Relaxed structures from a DFT study of C at the asymmetric 35.4° grain boundary (1 -4 1)/(-11 -4 5) (Σ27) in fcc Cu

They can include metastable forms and reference structures, such as a clean host or a free molecule. Learned potentials proposed many of the starting structures, and made any amorphous part.

A form of the boundary (C8Cu232), relaxed in r2SCAN:
240
Lattice="7.5851 0 0.0006 2.5284 10.727 -0.0077 5.6154 2.4879 33.7874" pbc="T T T"
Cu 3.793 0 0
Cu 3.792 10.725 0.003
Cu 8.853 10.704 -0.009
Cu 2.515 6.552 0.428
Cu 5.043 6.552 0.419
Cu 7.575 6.554 0.412
Cu 1.279 2.381 0.846
Cu 3.81 2.38 0.845
Cu 6.339 2.385 0.846
Cu 2.52 8.936 1.265
Cu 5.047 8.932 1.263
Cu 7.582 8.936 1.256
Cu 3.787 4.762 1.691
Cu 6.318 4.765 1.69
Cu 8.836 4.764 1.694
Cu 2.555 0.589 2.119
Cu 5.089 0.596 2.109
Cu 7.61 0.59 2.114
Cu 3.764 7.138 2.533
Cu 6.302 7.142 2.517
Cu 8.816 7.146 2.533
Cu 2.543 2.966 2.954
Cu 5.074 2.98 2.954
Cu 7.6 2.976 2.951
Cu 6.354 9.523 3.349
Cu 3.801 9.513 3.376
Cu 8.864 9.528 3.381
Cu 2.482 5.345 3.795
Cu 5.017 5.357 3.805
Cu 7.537 5.373 3.818
Cu 1.315 1.171 4.224
Cu 3.877 1.185 4.225
Cu 6.383 1.195 4.236
Cu 5.054 7.715 4.608
Cu 10.057 7.716 4.631
Cu 7.547 7.743 4.674
Cu 6.31 3.588 5.047
Cu 3.777 3.551 5.063
Cu 8.826 3.55 5.054
Cu 5.164 10.095 5.415
Cu 7.681 10.13 5.501
Cu 10.169 10.115 5.507
Cu 3.679 5.924 5.924
Cu 8.723 5.914 5.933
Cu 6.18 5.954 5.991
Cu 2.62 1.715 6.306
Cu 7.713 1.732 6.351
Cu 5.167 1.773 6.392
Cu 3.818 8.286 6.612
Cu 8.853 8.341 6.796
Cu 6.313 8.357 6.801
Cu 2.383 4.032 7.197
Cu 7.508 4.118 7.214
Cu 4.839 4.211 7.184
Cu 4.097 10.569 7.513
Cu 6.595 10.654 7.627
Cu 9.13 10.705 7.871
C 6.766 2.094 8.048
Cu 9.899 6.362 7.986
Cu 7.405 6.57 8.039
Cu 4.852 6.762 8.245
Cu 3.656 2.185 8.448
C 5.714 2.895 8.39
Cu 8.797 2.3 8.618
Cu 10.442 8.758 8.758
Cu 6.126 4.789 9.132
Cu 7.936 8.791 9.075
Cu 5.576 9.12 9.108
C 3.336 6.959 9.677
Cu 2.704 4.036 9.834
Cu 11.577 10.808 9.862
Cu 6.92 1.391 9.97
Cu 8.238 5.505 10.149
C 10.126 5.953 10.095
Cu 7.163 10.976 10.22
Cu 4.98 2.895 10.254
Cu 6.326 7.015 10.334
Cu 4.098 8.367 10.798
Cu 9.46 9.844 10.751
Cu 2.788 1.844 10.894
Cu 8.267 3.141 11.102
Cu 4.254 5.861 11.31
Cu 9.422 7.453 11.432
Cu 6.31 4.587 11.472
Cu 7.366 8.85 11.599
Cu 5.335 10.182 11.831
Cu 10.807 11.569 12.041
Cu 6.198 2.193 12.221
Cu 4.062 3.618 12.317
Cu 9.559 5.005 12.285
Cu 7.47 6.421 12.535
Cu 5.389 7.761 12.714
Cu 10.79 9.197 12.874
Cu 8.663 10.57 12.947
Cu 4.061 1.216 13.002
Cu 9.567 2.624 13.23
Cu 7.52 3.994 13.45
Cu 5.34 5.412 13.562
Cu 10.812 6.79 13.576
Cu 8.694 8.194 13.743
Cu 6.596 9.577 13.939
Cu 12.095 10.971 14.097
Cu 7.46 1.61 14.277
Cu 5.345 3.024 14.392
Cu 3.206 4.434 14.496
Cu 8.723 5.811 14.622
Cu 6.62 7.185 14.801
Cu 4.499 8.571 14.927
Cu 9.97 9.974 15.077
Cu 7.847 11.37 15.178
Cu 3.238 2.035 15.32
Cu 8.721 3.408 15.529
Cu 6.612 4.81 15.648
Cu 4.492 6.204 15.775
Cu 9.969 7.586 15.874
Cu 7.87 8.978 16.026
Cu 5.752 10.371 16.189
Cu 11.255 11.753 16.359
Cu 6.606 2.418 16.495
Cu 4.489 3.83 16.61
Cu 9.962 5.21 16.754
Cu 7.866 6.595 16.895
Cu 5.77 7.98 17.036
Cu 11.242 9.36 17.179
Cu 9.125 10.772 17.295
Cu 4.477 1.436 17.43
Cu 9.98 2.819 17.6
Cu 7.861 4.212 17.763
Cu 5.762 5.604 17.916
Cu 11.24 6.986 18.014
Cu 9.12 8.38 18.141
Cu 7.011 9.782 18.26
Cu 12.494 11.154 18.47
Cu 7.885 1.82 18.611
Cu 5.762 3.216 18.712
Cu 11.232 4.619 18.862
Cu 9.112 6.005 18.988
Cu 7.008 7.379 19.167
Cu 4.941 8.756 19.293
Cu 10.386 10.166 19.398
Cu 8.271 11.58 19.512
Cu 3.636 2.219 19.693
Cu 9.136 3.613 19.85
Cu 7.038 4.996 20.046
Cu 4.919 6.4 20.213
Cu 10.392 7.778 20.228
Cu 8.212 9.196 20.339
Cu 6.165 10.565 20.559
Cu 7.069 2.62 20.842
Cu 11.67 11.974 20.787
Cu 4.941 3.993 20.915
Cu 10.342 5.429 21.075
Cu 8.261 6.769 21.255
Cu 6.173 8.185 21.504
Cu 11.67 9.572 21.473
Cu 9.534 10.997 21.569
Cu 4.925 1.621 21.748
Cu 10.396 3.008 21.959
Cu 8.366 4.34 22.19
Cu 9.422 8.603 22.317
Cu 6.31 5.737 22.358
Cu 11.478 7.329 22.479
Cu 7.465 10.049 22.687
Cu 12.943 11.346 22.895
Cu 6.272 3.346 23.038
Cu 11.633 4.823 22.991
Cu 9.406 6.175 23.456
Cu 10.752 10.295 23.536
Cu 8.569 2.214 23.57
Cu 7.494 7.685 23.64
C 5.605 7.237 23.695
Cu 8.812 11.799 23.82
Cu 4.154 2.382 23.927
Cu 13.028 9.154 23.956
C 12.396 6.231 24.113
Cu 10.156 4.07 24.681
Cu 7.796 4.399 24.714
Cu 9.606 8.401 24.658
Cu 5.29 4.432 25.031
Cu 6.935 10.89 25.171
Cu 12.075 11.005 25.342
C 10.018 10.294 25.399
Cu 10.88 6.428 25.545
C 8.966 11.096 25.742
Cu 8.327 6.62 25.75
Cu 5.832 6.828 25.804
Cu 6.602 2.484 25.918
Cu 9.137 2.536 26.163
Cu 11.635 2.621 26.277
Cu 10.893 8.979 26.605
Cu 8.223 9.072 26.575
Cu 13.348 9.158 26.592
Cu 6.879 4.849 26.993
Cu 9.418 4.832 26.989
Cu 11.913 4.904 27.177
Cu 10.565 11.417 27.397
Cu 8.018 11.458 27.439
Cu 13.111 11.475 27.483
Cu 9.552 7.236 27.798
Cu 7.009 7.276 27.856
Cu 12.053 7.266 27.865
Cu 5.562 3.075 28.282
Cu 8.051 3.06 28.289
Cu 10.568 3.095 28.374
Cu 6.905 9.64 28.735
Cu 9.421 9.602 28.742
Cu 11.954 9.638 28.727
Cu 8.184 5.447 29.116
Cu 5.674 5.474 29.158
Cu 10.678 5.474 29.182
Cu 9.349 11.994 29.554
Cu 11.854 12.005 29.564
Cu 14.416 12.018 29.565
Cu 8.195 7.817 29.971
Cu 10.715 7.833 29.984
Cu 13.249 7.845 29.994
Cu 6.868 3.662 30.408
Cu 9.378 3.667 30.44
Cu 11.931 3.677 30.414
Cu 8.132 10.214 30.838
Cu 10.658 10.21 30.836
Cu 13.189 10.224 30.836
Cu 6.916 6.044 31.256
Cu 9.43 6.048 31.272
Cu 11.968 6.052 31.257
Cu 8.122 12.6 31.675
Cu 10.642 12.594 31.681
Cu 13.177 12.601 31.67
Cu 6.895 8.426 32.095
Cu 9.413 8.425 32.099
Cu 11.944 8.428 32.098
Cu 8.15 4.254 32.533
Cu 10.685 4.258 32.526
Cu 13.211 4.254 32.524
Cu 9.392 10.805 32.943
Cu 11.921 10.81 32.944
Cu 14.453 10.809 32.943
Cu 8.157 6.636 33.377
Cu 10.689 6.638 33.37
Cu 13.216 6.638 33.361
